Relaxed structures from a DFT study of an O dangling bond (backed by one Al) near the interface of amorphous Al2O3 on monolayer WSe2

They can include metastable forms and reference structures, such as a clean host or a free molecule. Learned potentials proposed many of the starting structures, and made any amorphous part.

A periodic cell (Al64H7O100Se32W16, charge -1), relaxed in HSE06+D3(BJ):
219
Lattice="13.1978 0 0 0 11.4296 0 0 0 19.3007" pbc="T T T"
Se 0.621 0.487 1.608
Se 3.919 0.486 1.595
Se 7.227 0.49 1.606
Se 10.522 0.498 1.623
Se 2.266 3.337 1.603
Se 5.574 3.331 1.605
Se 8.863 3.337 1.627
Se 0.608 6.187 1.604
Se 3.917 6.182 1.576
Se 7.226 6.186 1.582
Se 10.525 6.195 1.606
Se 2.262 9.054 1.585
Se 5.568 9.057 1.577
Se 8.873 9.062 1.588
Se 12.168 9.065 1.597
Se 12.156 3.368 1.666
W 2.273 5.244 3.249
W 5.57 5.246 3.243
W 0.618 8.096 3.245
W 3.92 8.088 3.224
W 7.217 8.097 3.23
W 10.518 8.107 3.247
W 2.275 10.958 3.247
W 5.57 10.958 3.246
W 0.627 2.394 3.271
W 3.917 2.388 3.257
W 7.219 2.386 3.274
W 10.511 2.4 3.287
W 8.866 5.249 3.257
W 12.168 5.262 3.289
W 8.866 10.956 3.262
W 12.177 10.962 3.265
Se 0.636 0.486 4.896
Se 3.923 0.481 4.905
Se 7.214 0.473 4.913
Se 10.515 0.483 4.913
Se 2.279 3.35 4.919
Se 5.561 3.348 4.912
Se 12.175 3.348 4.938
Se 8.858 3.354 4.934
Se 0.635 6.2 4.917
Se 3.924 6.196 4.895
Se 7.212 6.204 4.896
Se 10.507 6.217 4.912
Se 2.281 9.04 4.88
Se 5.556 9.04 4.876
Se 8.857 9.038 4.892
Se 12.17 9.051 4.902
H 1.709 11.215 7.116
H 1.437 8.18 7.15
H 9.541 6.327 7.46
O 12.337 0.711 7.697
H 7.438 8.623 7.739
O 6.961 9.464 7.797
O 9.698 10.379 7.775
O 1.48 10.601 7.819
O 1.394 2.32 7.919
O 9.45 5.525 7.971
O 1.33 7.723 7.993
Al 10.626 0.502 8.074
O 4.227 7.609 8.102
O 9.11 1.253 8.244
O 6.875 6.234 8.155
O 6.612 0.551 8.309
O 7.078 3.495 8.341
O 12.148 9.09 8.339
O 4.284 2.047 8.389
O 11.673 3.378 8.381
O 12.007 6.143 8.36
Al 8.029 10.996 8.392
Al 12.967 2.295 8.472
O 4.398 4.843 8.52
Al 5.314 9.041 8.488
O 4.223 10.41 8.597
Al 13.003 10.685 8.615
Al 5.377 3.406 8.708
Al 12.869 7.509 8.744
Al 7.936 5.068 8.849
Al 10.918 4.867 8.881
Al 5.369 6.412 8.903
Al 5.05 0.525 8.978
Al 2.741 7.429 9.034
Al 10.579 9.554 9.049
Al 2.611 2.126 9.075
Al 8.273 2.454 9.141
Al 2.452 10.383 9.373
O 9.316 3.816 9.59
O 11.364 11.124 9.65
O 2.304 5.954 9.849
O 5.919 8.128 9.824
O 9.815 8.33 9.929
O 2.708 0.586 10.001
O 0.731 10.181 10.036
O 8.381 10.582 10.12
O 13.155 1.835 10.23
Al 3.616 4.716 10.195
O 2.89 8.776 10.2
O 2.465 3.299 10.418
O 5.257 3.494 10.518
O 0.09 7.517 10.497
O 7.722 1.818 10.65
O 4.915 6.017 10.645
O 5.097 0.73 10.715
O 7.582 5.132 10.665
O 10.642 5.617 10.691
Al 1.012 6.069 11.122
Al 8.546 9.073 11.147
Al 11.971 0.823 11.17
O 0.054 4.556 11.267
Al 9.206 4.556 11.301
Al 10.705 7.363 11.338
Al 13.181 9.33 11.416
Al 8.562 0.39 11.459
Al 0.902 2.889 11.518
Al 5.757 7.771 11.499
Al 6.126 1.912 11.559
Al 6.024 4.83 11.611
Al 3.522 0.714 11.65
O 10.253 1.023 11.651
O 11.475 8.957 11.81
O 9.077 7.569 11.991
Al 2.992 8.78 11.989
O 6.91 9.032 12.024
O 10.444 3.583 12.193
Al 11.724 4.826 12.19
O 12.686 10.955 12.23
O 3.603 10.461 12.377
O 1.884 1.119 12.524
O 2.029 6.282 12.476
O 9.074 10.2 12.515
O 7.05 0.482 12.551
O 12.573 1.951 12.645
O 6.601 3.356 12.623
O 6.431 6.478 12.631
O 4.376 7.906 12.607
O 1.32 8.944 12.552
O 11.619 6.562 12.725
O 4.325 1.978 12.769
O 4.531 4.874 13.006
O 1.8 3.552 13.059
O 8.714 5.223 13.075
Al 10.591 2.007 13.219
Al 8.08 6.862 13.16
Al 10.8 10.067 13.155
Al 0.345 0.613 13.477
Al 7.372 9.811 13.599
O 8.755 2.264 13.71
Al 2.643 5.189 13.706
O 12.256 4.408 13.834
Al 4.984 6.584 13.776
Al 2.772 2.072 13.865
Al 5.262 3.332 13.898
O 10.829 0.17 14.071
Al 7.5 1.134 14.101
Al 8.161 3.901 14.085
Al 3.973 10.485 14.102
O 7.93 8.171 14.346
Al 1.192 9.052 14.293
Al 0.501 3.635 14.398
Al 11.766 7.143 14.363
O 10.926 8.76 14.458
O 5.618 10.102 14.572
O 0.507 10.633 14.68
O 3.377 0.569 14.818
O 0.981 1.951 14.85
O 6.578 4.404 14.825
O 3.561 6.297 14.806
O 2.906 9.21 14.813
O 7.945 11.036 14.812
O 6.16 1.918 14.926
O 3.7 3.313 14.914
O 0.189 7.743 14.945
O 11.043 2.414 14.959
O 1.435 4.993 15.033
Al 11.236 4.152 15.284
O 5.806 7.144 15.374
O 9.29 4.19 15.54
O 11.073 5.994 15.578
Al 10.678 0.792 15.757
Al 7.552 7.786 16.057
O 12.837 3.708 16.229
Al 10.556 9.041 16.212
Al 4.411 6.566 16.302
Al 5.832 10.299 16.349
O 12.29 0.613 16.535
O 9.043 1.435 16.501
Al 6.62 4.789 16.524
Al 0.246 10.68 16.507
Al 3.275 0.635 16.584
O 9.44 7.76 16.645
Al 3.072 9.084 16.629
O 9.94 10.609 16.561
Al 8.292 11.159 16.552
Al 0.335 1.932 16.702
Al 6.14 1.91 16.695
Al 3.664 3.61 16.669
Al 0.922 4.917 16.713
Al 9.54 5.946 16.681
O 7.695 6.125 16.73
Al 0.211 7.91 16.772
O 7.197 9.344 16.813
O 4.87 4.933 16.949
O 12.177 9.172 16.916
O 4.13 10.503 16.907
O 1.587 0.539 17.002
O 1.378 9.264 16.954
O 6.637 0.296 17.09
O 4.373 1.997 17.124
Al 9.088 3.156 17.117
O 7.179 3.249 17.265
O 3.772 7.727 17.339
O 2.116 3.804 17.355
O 0.472 6.39 17.456
O 9.662 4.721 17.907
H 11.559 2.318 18.32
O 10.588 2.607 18.296
O 13.125 2.199 18.409
H 10.611 3.582 18.501
H 0.441 2.888 18.827

A periodic cell (Al64H7O100Se32W16, charge +1), relaxed in HSE06+D3(BJ):
219
Lattice="13.1978 0 0 0 11.4296 0 0 0 19.3007" pbc="T T T"
Se 10.156 6.049 1.34
Se 6.796 6.084 1.33
Se 8.462 8.994 1.313
Se 11.847 8.993 1.337
Se 0.281 0.374 1.44
Se 3.543 0.38 1.421
Se 6.829 0.381 1.396
Se 10.161 0.394 1.398
Se 5.182 3.216 1.409
Se 8.473 3.167 1.391
Se 0.284 6.081 1.377
Se 3.533 6.081 1.386
Se 1.914 8.956 1.399
Se 5.176 8.961 1.373
Se 1.904 3.225 1.455
Se 11.823 3.206 1.507
W 10.145 8.04 2.92
W 5.191 5.14 3.035
W 8.451 5.111 2.962
W 11.834 5.141 3.029
W 0.245 7.984 3.022
W 3.557 7.979 3.041
W 6.851 7.991 2.987
W 11.81 10.849 3.049
W 8.493 10.852 3.027
W 0.269 2.265 3.12
W 3.553 2.276 3.088
W 6.841 2.272 3.064
W 10.132 2.282 3.075
W 1.901 5.146 3.07
W 1.911 10.845 3.079
W 5.2 10.848 3.057
Se 10.116 6.122 4.562
Se 8.513 8.924 4.632
Se 0.252 0.344 4.733
Se 3.565 0.365 4.735
Se 6.859 0.362 4.708
Se 10.144 0.364 4.698
Se 5.208 3.249 4.721
Se 8.482 3.263 4.702
Se 11.786 3.257 4.737
Se 0.241 6.102 4.711
Se 3.562 6.09 4.711
Se 6.86 6.096 4.654
Se 1.897 8.915 4.693
Se 5.221 8.925 4.681
Se 11.767 8.921 4.654
Se 1.913 3.249 4.754
H 1.521 8.219 7.173
H 1.817 11.329 7.206
H 9.631 6.374 7.478
O 12.398 0.743 7.733
H 7.5 8.639 7.743
O 7.028 9.482 7.809
O 9.782 10.402 7.817
O 1.576 10.65 7.843
O 1.488 2.284 7.951
O 9.551 5.562 7.974
O 1.426 7.764 8.018
O 4.322 7.632 8.14
Al 10.706 0.521 8.161
O 6.974 6.274 8.196
O 6.702 0.573 8.345
O 9.196 1.282 8.27
O 4.378 2.065 8.434
O 11.799 3.437 8.388
O 7.173 3.531 8.371
O 12.099 6.203 8.37
O 12.244 9.134 8.353
Al 8.11 11.008 8.432
Al 13.058 2.32 8.5
Al 5.401 9.065 8.542
O 4.495 4.862 8.553
O 4.307 10.432 8.642
Al 13.098 10.722 8.639
Al 5.474 3.422 8.746
Al 12.967 7.556 8.776
Al 11.032 4.916 8.879
Al 8.04 5.102 8.866
Al 5.461 6.437 8.933
Al 5.142 0.541 9.02
Al 2.704 2.135 9.113
Al 2.831 7.463 9.066
Al 10.676 9.57 9.077
Al 8.37 2.49 9.163
Al 2.54 10.407 9.416
O 9.43 3.853 9.593
O 11.443 11.152 9.706
O 2.381 5.989 9.882
O 6.008 8.156 9.882
O 9.924 8.363 9.988
O 2.801 0.607 10.057
O 0.815 10.215 10.067
Al 3.681 4.749 10.2
O 2.979 8.795 10.248
O 8.457 10.605 10.168
O 0.028 1.889 10.28
O 2.543 3.333 10.437
O 0.175 7.557 10.537
O 5.367 3.503 10.559
O 7.829 1.863 10.681
O 7.7 5.143 10.715
O 10.762 5.662 10.73
O 4.996 6.033 10.678
O 5.195 0.736 10.763
Al 12.044 0.874 11.218
Al 1.105 6.124 11.172
Al 8.655 9.097 11.197
Al 9.356 4.591 11.282
O 0.149 4.614 11.364
Al 10.815 7.4 11.396
Al 8.659 0.418 11.498
Al 0.994 2.946 11.537
Al 0.078 9.369 11.453
Al 6.233 1.917 11.576
Al 6.097 4.873 11.603
Al 5.865 7.804 11.558
Al 3.62 0.715 11.699
O 10.334 1.079 11.723
O 11.581 8.988 11.871
O 9.177 7.58 12.041
Al 3.093 8.77 12.042
O 7.023 9.046 12.095
O 10.543 3.621 12.227
Al 11.816 4.872 12.287
O 12.764 11.001 12.274
O 3.714 10.466 12.428
O 2.151 6.353 12.513
O 7.172 0.575 12.601
O 1.985 1.132 12.578
O 6.675 3.404 12.65
O 1.417 8.995 12.591
O 9.183 10.222 12.56
O 12.665 2.007 12.717
O 6.548 6.481 12.675
O 4.495 7.915 12.679
O 4.419 2.007 12.818
O 11.704 6.602 12.809
O 1.908 3.59 13.084
O 4.63 4.889 13.067
O 8.846 5.227 13.195
Al 8.203 6.863 13.224
Al 10.912 10.118 13.195
Al 10.696 2.086 13.296
Al 0.441 0.641 13.501
Al 2.758 5.246 13.739
Al 7.493 9.759 13.677
O 8.833 2.352 13.84
Al 7.985 3.869 13.814
Al 5.12 6.583 13.842
Al 2.856 2.087 13.91
Al 5.293 3.32 13.938
O 12.305 4.46 13.96
O 10.925 0.235 14.114
Al 7.63 1.125 14.188
Al 4.08 10.496 14.15
Al 1.3 9.107 14.328
Al 0.599 3.693 14.389
Al 11.892 7.202 14.439
O 8.054 8.145 14.436
O 11.049 8.821 14.518
O 5.714 10.076 14.644
O 0.615 10.686 14.732
O 8.056 10.998 14.839
O 3.47 0.583 14.871
O 1.073 2.007 14.871
O 6.701 4.421 14.888
O 3.697 6.319 14.876
O 3.008 9.229 14.861
O 6.257 1.936 14.952
O 3.784 3.317 14.979
O 0.323 7.797 14.994
O 11.066 2.504 15.07
O 1.542 5.029 15.055
Al 11.381 4.229 15.509
O 6.001 7.042 15.486
Al 10.771 0.805 15.795
O 11.286 6.14 15.767
Al 7.713 7.76 16.166
O 12.981 3.74 16.335
Al 10.704 9.085 16.267
O 9.077 1.343 16.447
O 9.764 4.383 16.409
Al 4.546 6.558 16.378
Al 5.908 10.283 16.418
Al 3.372 0.653 16.638
O 12.394 0.66 16.565
Al 0.452 1.966 16.634
Al 6.775 4.84 16.581
O 10.062 10.631 16.629
Al 0.348 10.71 16.559
Al 8.37 11.05 16.586
Al 6.229 1.903 16.721
Al 3.787 3.614 16.734
Al 1.084 4.963 16.744
Al 3.182 9.094 16.672
Al 0.347 7.947 16.814
O 9.554 7.862 16.764
O 7.312 9.351 16.863
O 5.007 4.923 17.019
O 7.906 6.117 16.966
Al 9.799 6.115 17.034
O 12.315 9.217 16.977
O 1.501 9.318 17.016
O 4.216 10.523 16.972
O 6.731 0.288 17.11
O 1.671 0.629 17.067
O 4.482 2 17.178
Al 9.116 2.918 17.155
O 7.303 3.239 17.29
O 2.226 3.804 17.402
O 3.932 7.762 17.381
O 0.682 6.439 17.502
O 13.105 2.234 18.406
H 12.126 2.393 18.421
O 10.373 2.762 18.373
H 10.552 3.66 18.675
H 0.36 2.938 18.885
O 10.237 5.811 18.905

A periodic cell (Al128H15O200Se64W32, charge +1), relaxed in HSE06+D3(BJ):
439
Lattice="13.1978 11.4296 0 -13.1978 11.4296 0 0 0 19.3007" pbc="T T T"
Se 6.798 6.16 1.385
Se 5.174 9.05 1.446
Se 8.468 9.093 1.359
Se -3.041 17.536 1.359
Se 0.318 17.586 1.418
Se -1.331 20.516 1.371
Se 0.298 0.484 1.503
Se 1.899 3.324 1.534
Se 3.519 6.16 1.477
Se -7.958 9.022 1.52
Se 1.889 9.022 1.527
Se -9.619 11.884 1.507
Se -6.325 11.851 1.528
Se 3.553 11.893 1.513
Se 6.849 11.934 1.486
Se 10.172 11.951 1.475
Se -8.002 14.714 1.488
Se -4.714 14.653 1.468
Se 1.93 14.724 1.522
Se 5.225 14.75 1.535
Se 3.597 17.588 1.493
Se 1.956 20.466 1.464
Se -1.396 3.374 1.615
Se -6.313 6.169 1.553
Se -3.04 6.191 1.616
Se 0.23 6.17 1.566
Se -4.669 9.022 1.562
Se -1.394 9.023 1.568
Se 0.274 11.843 1.56
Se -3.025 11.855 1.553
Se -1.364 14.689 1.553
Se 8.513 14.778 1.562
W -3.038 19.547 2.942
W 6.866 8.073 3.036
W -4.733 16.619 3.01
W 5.202 5.22 3.104
W 3.572 8.059 3.132
W -11.274 10.928 3.143
W 5.222 10.934 3.136
W 8.513 10.94 3.091
W 11.825 10.935 3.096
W -1.351 16.647 3.054
W 1.919 16.655 3.133
W 0.259 19.495 3.058
W 3.571 19.49 3.144
W 0.27 2.364 3.199
W -4.692 5.224 3.242
W 1.912 5.222 3.184
W -6.334 8.074 3.203
W -3.034 8.092 3.243
W 0.263 8.07 3.211
W -7.985 10.928 3.178
W -4.686 10.931 3.212
W -1.372 10.927 3.221
W 1.935 10.924 3.188
W -9.64 13.788 3.166
W -6.344 13.779 3.155
W -3.048 13.794 3.164
W 0.286 13.778 3.189
W 3.571 13.789 3.181
W 6.869 13.796 3.192
W 10.155 13.803 3.199
W 5.215 16.65 3.188
W -1.386 5.241 3.265
Se -3.06 17.637 4.59
Se 6.883 6.182 4.705
Se 5.256 9.002 4.748
Se 8.541 8.992 4.67
Se 0.24 17.615 4.745
Se -1.422 20.423 4.683
Se 0.261 0.42 4.786
Se 1.928 3.315 4.843
Se 3.596 6.167 4.8
Se -8.012 9.023 4.828
Se 1.958 9.006 4.819
Se 10.17 11.847 4.773
Se -9.644 11.884 4.82
Se -6.349 11.901 4.838
Se -3.029 11.921 4.846
Se 0.3 11.889 4.841
Se 3.599 11.88 4.827
Se 6.887 11.853 4.793
Se 5.213 14.741 4.844
Se -7.982 14.766 4.795
Se -4.7 14.795 4.774
Se -1.389 14.794 4.792
Se 1.921 14.77 4.826
Se 3.543 17.6 4.815
Se 1.881 20.425 4.755
Se -1.384 3.295 4.878
Se -6.359 6.176 4.868
Se -3.045 6.191 4.898
Se 0.295 6.171 4.883
Se -4.7 9.034 4.869
Se -1.368 9.035 4.883
Se 8.509 14.727 4.875
H 1.501 8.143 7.121
H -11.424 11.234 7.152
H 1.782 11.225 7.155
H 1.481 19.576 7.15
H -3.605 17.713 7.44
H -3.621 6.297 7.463
H -5.719 8.594 7.721
H 7.457 8.557 7.715
O -0.829 12.107 7.709
O 12.355 12.089 7.698
O -6.206 9.427 7.797
O 6.987 9.401 7.784
O -3.449 10.339 7.786
O 9.735 10.303 7.783
O -11.664 10.573 7.808
O 1.535 10.584 7.828
O 1.442 2.216 7.909
O 1.449 13.67 7.934
O -3.699 5.489 7.968
O 1.39 7.698 7.972
O -3.686 16.911 7.952
O 1.386 19.112 7.992
O 4.28 7.558 8.11
Al -2.531 11.89 8.103
Al 10.66 11.854 8.104
O 4.275 18.98 8.105
O -6.279 6.174 8.161
O 6.938 6.202 8.177
O -4.044 12.644 8.243
O 9.151 12.612 8.241
O -1.147 6.133 8.344
O -0.994 9.071 8.348
O 6.663 11.922 8.326
O -6.531 11.951 8.333
O -6.064 14.889 8.343
O 7.119 14.868 8.335
O -1.133 17.54 8.348
O -0.995 20.47 8.315
O -1.441 3.361 8.361
Al 8.068 10.92 8.401
Al -5.123 10.951 8.399
O -8.862 13.416 8.397
O 4.336 13.418 8.412
O -1.452 14.777 8.374
Al -0.185 2.239 8.46
O 4.461 4.785 8.518
Al -7.841 8.983 8.495
Al 5.356 8.991 8.509
Al -0.176 13.68 8.479
O 4.439 16.212 8.537
O -8.928 10.355 8.604
O 4.267 10.361 8.616
Al -0.142 10.66 8.618
Al -0.143 22.064 8.602
Al -0.265 7.486 8.722
Al -7.763 14.772 8.709
Al 5.425 14.778 8.723
Al -0.269 18.898 8.746
Al -2.215 4.838 8.845
Al -5.21 5.008 8.835
Al -5.197 16.455 8.845
Al 5.419 6.362 8.901
Al -2.21 16.263 8.86
Al 5.415 17.786 8.906
Al 2.784 7.392 9.03
Al 10.636 9.477 9.04
Al -8.099 11.895 8.988
Al 5.102 11.898 8.999
Al 2.79 18.811 9.038
Al -2.567 9.513 9.062
Al -10.538 13.484 9.069
Al 2.666 13.498 9.092
Al -4.876 13.842 9.138
Al 8.314 13.821 9.123
Al -10.699 10.327 9.375
Al 2.503 10.342 9.389
O -3.83 3.754 9.553
O -3.813 15.205 9.572
O -1.798 11.101 9.673
O 11.406 11.055 9.66
O 2.352 5.907 9.834
O -7.236 8.069 9.834
O 5.959 8.081 9.851
O -3.359 8.276 9.907
O 2.337 17.342 9.86
O 0.779 10.171 10.049
O -10.439 11.955 10.015
O 2.766 11.969 10.033
O -3.312 19.705 9.961
O 0.778 21.545 10.022
O -4.77 10.544 10.127
O 8.412 10.511 10.136
O -0.003 1.787 10.227
Al 3.643 4.666 10.16
O 2.935 8.725 10.213
Al 3.641 16.106 10.191
O 2.946 20.15 10.214
O -0.004 13.241 10.256
O 2.514 3.245 10.398
O 2.506 14.688 10.425
O 0.179 7.491 10.47
O -7.87 14.853 10.524
O 5.331 14.854 10.539
O 0.128 18.901 10.511
O 4.957 5.954 10.647
O -5.551 5.067 10.671
O -2.5 5.565 10.667
O -8.051 12.092 10.731
O 5.158 12.095 10.74
O -5.41 13.223 10.662
O 7.787 13.203 10.65
O -5.54 16.494 10.694
O -2.478 17.007 10.705
O 4.955 17.386 10.654
Al 1.066 6.038 11.115
Al -4.583 9.027 11.147
Al 1.061 17.469 11.149
Al -3.911 4.492 11.246
Al 8.607 9.004 11.163
Al -1.199 12.235 11.181
Al 12.015 12.196 11.167
O 0.122 4.516 11.261
Al -2.434 7.317 11.296
Al -3.884 15.941 11.26
O 0.105 15.958 11.343
Al 0.041 9.274 11.391
Al -2.423 18.742 11.369
Al 0.041 20.711 11.419
Al 0.956 2.849 11.491
Al -7.379 7.723 11.511
Al 5.816 7.716 11.524
Al -4.578 11.773 11.467
Al 8.613 11.758 11.46
Al -7.012 13.27 11.545
Al 0.955 14.294 11.52
Al 6.199 13.278 11.556
Al -7.145 16.223 11.574
Al 6.067 16.219 11.586
O -1.672 8.922 11.729
Al -9.627 12.076 11.662
Al 3.585 12.074 11.674
O -2.904 12.44 11.693
O 10.297 12.398 11.668
O -1.657 20.33 11.847
O -4.041 7.517 11.999
Al 3.049 8.697 12.006
O -6.219 8.98 12.027
O -4.064 18.919 12.011
Al 3.058 20.14 12.006
O 6.976 8.953 12.065
O -2.699 3.526 12.161
Al -1.415 4.777 12.168
O -2.697 14.974 12.21
O -0.443 22.336 12.217
O -0.521 10.91 12.265
Al -1.42 16.216 12.274
O -9.534 10.401 12.399
O 3.672 10.391 12.399
O 2.103 6.272 12.462
O 1.371 8.927 12.549
O 9.129 10.124 12.53
O -4.047 10.162 12.503
O -11.259 12.493 12.532
O 2.103 17.681 12.491
O -0.582 1.898 12.647
O -6.695 6.41 12.631
O 6.501 6.398 12.649
O -8.745 7.845 12.638
O 4.446 7.834 12.645
O -6.076 11.919 12.57
O 7.126 11.906 12.566
O 1.942 12.481 12.556
O -6.574 14.754 12.624
O 6.666 14.757 12.638
O 1.381 20.331 12.558
O -1.448 6.532 12.65
O -0.568 13.363 12.685
O -8.827 13.359 12.79
O 4.381 13.36 12.793
O -1.537 17.945 12.785
O 1.865 3.513 13.042
O 4.582 4.81 13.033
O 4.592 16.242 13.03
O -4.399 5.154 13.11
Al -2.287 10.096 13.085
O 1.867 14.936 13.066
Al -5.037 6.793 13.156
Al 10.847 9.997 13.171
Al 10.662 13.408 13.217
O -4.399 16.576 13.178
Al -5.041 18.214 13.198
Al -2.552 13.438 13.277
Al 0.392 0.553 13.458
Al 0.395 12.002 13.48
Al -5.76 9.705 13.613
Al 7.446 9.682 13.642
Al 2.707 5.172 13.694
Al 2.721 16.586 13.717
O -0.908 4.33 13.812
Al 5.073 6.505 13.811
O -4.42 13.704 13.81
O 8.807 13.677 13.775
Al -5.268 15.221 13.788
Al 5.076 17.941 13.802
Al -10.399 13.441 13.877
Al 2.825 13.443 13.884
Al -7.961 14.672 13.91
Al 5.28 14.686 13.911
Al 8.017 15.236 13.866
O -0.931 15.815 13.951
Al -9.174 10.431 14.123
Al 4.038 10.423 14.121
O 10.894 11.538 14.065
O -2.32 11.616 14.075
Al 7.591 12.475 14.143
Al -5.626 12.481 14.157
Al 0.56 3.611 14.349
Al -1.316 7.152 14.271
O -5.23 8.086 14.346
Al 1.26 9.044 14.286
Al 1.255 20.453 14.295
O 8.005 8.064 14.408
O -2.136 8.779 14.378
Al 0.559 15.042 14.373
Al -1.347 18.534 14.42
O -2.204 20.142 14.493
O -7.538 10.019 14.606
O 5.668 9.997 14.614
O 0.575 10.619 14.699
O 0.571 22.034 14.699
O 1.022 1.922 14.83
O 3.646 6.241 14.837
O -10.237 9.155 14.831
O 2.962 9.158 14.829
O -5.192 10.927 14.796
O 8.009 10.919 14.806
O -9.791 11.943 14.844
O 3.431 11.938 14.847
O 6.641 15.784 14.845
O 3.654 17.673 14.838
O 3.725 3.245 14.947
O 0.288 7.72 14.928
O -6.998 13.292 14.925
O 6.229 13.287 14.923
O 1.029 13.359 14.855
O 3.755 14.676 14.947
O -6.547 15.773 14.866
O -2.131 2.368 14.975
O 1.481 4.974 15.004
O -2.188 13.871 15.047
O 1.506 16.372 15.041
O 0.28 19.143 14.967
Al -1.901 4.119 15.303
O -2.013 6.014 15.436
O -7.253 6.989 15.44
O 5.948 6.967 15.46
Al -1.859 15.584 15.511
Al 10.729 12.134 15.736
Al -2.475 12.169 15.765
O -1.96 17.485 15.752
O -3.685 4.242 15.905
Al -5.537 7.699 16.083
Al 7.67 7.679 16.14
Al -2.54 9.025 16.12
O -0.296 3.669 16.217
Al -2.541 20.423 16.241
Al 4.49 6.477 16.344
O -0.26 15.087 16.332
Al 4.502 17.92 16.34
Al -7.339 10.213 16.381
Al 5.867 10.208 16.387
O -4.166 12.699 16.429
O 9.052 12.692 16.404
O -3.688 7.777 16.515
Al 0.294 10.637 16.521
Al -4.874 10.972 16.543
O -0.848 12.026 16.539
O 12.337 12.004 16.535
O -3.447 15.726 16.468
Al 6.733 16.197 16.537
Al 0.299 22.067 16.528
Al 0.361 1.906 16.608
Al -3.433 6.003 16.642
Al -10.063 9.025 16.642
Al 3.126 9.017 16.641
O 10.016 10.541 16.585
O -3.18 10.553 16.552
Al 8.33 10.978 16.552
Al -9.893 12.017 16.612
Al 3.332 12.006 16.614
Al 0.419 13.325 16.632
Al -6.475 16.187 16.561
Al 3.715 3.548 16.703
Al 0.982 4.89 16.68
Al 0.272 7.878 16.745
Al -7.028 13.259 16.697
Al 6.194 13.256 16.692
Al 3.752 14.968 16.704
Al 1.046 16.307 16.731
O -3.694 19.209 16.746
O -5.929 9.28 16.814
O 7.264 9.27 16.832
Al 0.307 19.299 16.789
O -5.317 6.043 16.865
O -0.947 9.15 16.88
O 4.171 10.439 16.943
O -9.035 10.459 16.937
O -5.34 17.462 16.941
O -0.929 20.562 16.945
O 4.95 4.844 16.987
O 1.439 9.228 16.979
O -11.595 12.008 17.05
O 1.63 11.972 17.042
Al 9.072 14.319 16.993
O 4.964 16.286 16.984
O 1.455 20.679 16.989
O -6.517 11.644 17.075
O 6.692 11.64 17.081
O -8.78 13.365 17.149
O 4.445 13.353 17.148
Al -3.442 17.469 17.053
Al -4.129 14.258 17.179
O 7.26 14.6 17.239
O 3.841 7.664 17.344
O -5.948 14.589 17.272
O 3.886 19.122 17.344
O 2.144 3.76 17.351
O 0.453 6.339 17.437
O 2.185 15.133 17.371
O 0.646 17.791 17.475
O -2.541 5.55 18.089
H -1.627 5.852 18.097
O -2.868 2.944 18.202
H -2.668 3.9 18.345
O -0.255 2.247 18.365
H -1.235 2.471 18.351
O -0.12 13.567 18.418
O -2.898 14.048 18.416
H -1.099 13.698 18.459
H -2.7 14.929 18.751
H 0.212 2.908 18.886
H 0.323 14.254 18.929
O -2.998 17.244 18.927
